Relaxed structures from a DFT study of gaseous SnClI3; name: chlorotriiodotin

They can include metastable forms and fragments. An ion may have rearranged or come apart. Learned potentials proposed many of the starting structures.

The neutral form of SnClI3 (1 Cl, 3 I and 1 Sn atoms, singlet), relaxed in ωB97X-D3(BJ):
5
pbc="F F F"
Sn -0.017 -0.01 -0.014
Cl -1.568 -1.044 -1.361
I 2.3 -0.149 -1.205
I -0.758 2.47 0.31
I 0.043 -1.267 2.271

The cation of SnClI3 (1 Cl, 3 I and 1 Sn atoms, charge +1, doublet), relaxed in ωB97X-D3(BJ):
5
pbc="F F F"
Sn -0.287 0.159 -0.134
Cl -1.672 -1.039 -1.445
I 2.263 -0.437 -0.663
I -0.861 2.613 0.3
I 0.557 -1.295 1.942

The anion of SnClI3 (1 Cl, 3 I and 1 Sn atoms, charge -1, doublet), relaxed in ωB97X-D3(BJ):
5
pbc="F F F"
Sn 0.133 0.095 0.102
Cl -1.523 -0.938 -1.276
I 2.402 -0.291 -1.507
I -0.973 2.669 0.309
I -0.039 -1.535 2.372
